Relaxed crystal structures

LiV2F6 (P42/mnm), relaxed in r2SCAN+U+rVV10:
{"group": "P4_2/mnm", "cell": {"a": 4.646, "c": 9.235}, "sites": [["Li", "2a", 0, 0, 0], ["V", "4e", 0, 0, 0.3328], ["F", "4f", 0.3034, 0.3034, 0], ["F", "8j", 0.3015, 0.3015, 0.3323]]}

Mn2VF6 (P42/mnm), relaxed in r2SCAN+U+rVV10:
{"group": "P4_2/mnm", "cell": {"a": 4.833, "c": 9.885}, "sites": [["V", "2a", 0, 0, 0], ["Mn", "4e", 0, 0, 0.3339], ["F", "4f", 0.3033, 0.3033, 0], ["F", "8j", 0.3069, 0.3069, 0.3355]]}

CrVF5 (C2/c), relaxed in r2SCAN+U+rVV10:
{"group": "C2/c", "cell": {"a": 7.773, "b": 7.38, "c": 7.547, "beta": 124.62}, "sites": [["V", "4a", 0, 0, 0], ["Cr", "4b", 0, 0.5, 0], ["F", "4e", 0, 0.0792, 0.25], ["F", "8f", 0.2993, 0.9684, 0.1833], ["F", "8f", 0.0354, 0.2469, 0.9536]]}

Cr2VF6 (P42/mnm), relaxed in r2SCAN+U+rVV10:
{"group": "P4_2/mnm", "cell": {"a": 4.99, "c": 9.352}, "sites": [["V", "2a", 0, 0, 0], ["Cr", "4e", 0, 0, 0.3361], ["F", "4f", 0.3056, 0.3056, 0], ["F", "8j", 0.3178, 0.3178, 0.3269]]}

CrV2F6 (P21/c), relaxed in r2SCAN+U+rVV10:
{"group": "P2_1/c", "cell": {"a": 4.755, "b": 4.718, "c": 10.869, "beta": 114.06}, "sites": [["Cr", "2a", 0, 0, 0], ["V", "4e", 0.3312, 0.0186, 0.3345], ["F", "4e", 0.0084, 0.182, 0.8332], ["F", "4e", 0.3127, 0.7138, 0.9991], ["F", "4e", 0.3574, 0.2388, 0.1773]]}

NaVF3 (Pnma), relaxed in r2SCAN+U+rVV10:
{"group": "Pnma", "cell": {"a": 5.68, "b": 7.796, "c": 5.411}, "sites": [["Na", "4c", 0.064, 0.25, 0.981], ["V", "4b", 0, 0, 0.5], ["F", "4c", 0.4468, 0.25, 0.122], ["F", "8d", 0.305, 0.0634, 0.6895]]}
